Relaxed structures: Zn0.6875Mg0.3125S/ZnSe0.8125Te0.1875 on GaAs(001)

Each layer is strained to the substrate's lattice, and an alloy is one quasirandom cell.

A superlattice of the two layers (Mg6S24Se20Te4Zn42), relaxed in r2SCAN:
96
Lattice="7.9917 0 0 0 7.9917 0 0 0 33.0801" pbc="T T T"
Zn 0.002 0.014 0.614
Zn 4.001 3.94 0.702
Zn 0.001 3.994 0.659
Mg 4.003 0.138 0.76
S 1.906 0.017 1.985
S 6.095 0.017 1.996
S 1.988 3.986 1.969
S 6.011 3.992 1.978
Zn 1.958 1.996 3.25
Zn 1.973 6.006 3.235
Zn 6.045 2.001 3.258
Zn 6.024 6.009 3.252
S 3.998 1.945 4.454
S 3.988 6.06 4.476
S 0.009 2.012 4.559
S 0.016 5.994 4.555
Zn 0.017 0.017 5.824
Zn 3.984 0.022 5.794
Zn 0.018 3.994 5.826
Mg 3.989 3.989 5.79
S 5.992 0.002 7.069
S 2.005 0.062 7.119
S 1.949 3.95 7.146
S 6.049 4.002 7.098
Zn 1.977 2.01 8.472
Mg 6.021 2.002 8.469
Mg 1.976 6 8.481
Mg 6.021 5.997 8.478
S 0.062 1.987 9.85
S 3.943 2.044 9.779
S 3.997 5.943 9.828
S 0.004 6.007 9.904
Mg 3.982 0.007 11.14
Zn 0.019 3.981 11.138
Zn 3.978 3.979 11.115
Zn 0.022 0.016 11.17
S 2.004 3.991 12.422
S 5.99 3.982 12.39
S 6.046 0.004 12.452
S 1.952 7.987 12.486
Zn 1.995 2.012 13.707
Zn 5.994 2.011 13.693
Zn 1.981 5.971 13.714
Zn 6.012 5.971 13.687
S 3.998 1.991 14.965
S 7.986 2.006 14.956
S 4.003 5.977 14.958
S 7.984 5.974 14.989
Zn 7.982 0.015 16.222
Zn 3.997 3.986 16.244
Zn 7.98 3.968 16.245
Zn 3.998 7.973 16.229
Se 1.986 0.005 17.642
Se 5.998 0.008 17.653
Se 1.987 3.964 17.656
Se 5.995 3.962 17.668
Zn 1.916 5.984 19.03
Zn 6.07 5.985 19.035
Zn 2.006 1.98 19.107
Zn 5.977 1.979 19.122
Se 7.991 1.983 20.523
Se 7.99 5.982 20.533
Se 3.988 1.989 20.571
Te 3.991 5.987 20.57
Zn 7.987 3.975 21.953
Zn 7.987 7.986 21.953
Zn 3.988 0.079 22.098
Zn 3.988 3.903 22.097
Se 1.941 0.007 23.447
Se 6.04 0.007 23.444
Se 1.941 3.97 23.449
Se 6.04 3.969 23.446
Zn 1.902 1.986 24.887
Zn 6.086 1.986 24.886
Zn 1.909 5.986 24.86
Zn 6.079 5.986 24.857
Te 3.995 1.994 26.417
Se 7.99 1.991 26.398
Te 3.995 5.996 26.405
Se 7.99 5.997 26.391
Zn 0 0.011 27.835
Zn 0.001 3.985 27.813
Zn 3.996 4.001 28.043
Zn 3.996 7.987 28.054
Se 1.928 3.986 29.341
Se 6.065 3.985 29.34
Se 1.933 0.022 29.369
Se 6.059 0.022 29.368
Zn 1.878 5.985 30.746
Zn 6.117 5.985 30.744
Zn 1.967 2.022 30.814
Zn 6.026 2.022 30.812
Se 3.999 2.06 32.201
Te 3.999 5.983 32.212
Se 0 2.015 32.284
Se 0.001 5.988 32.298
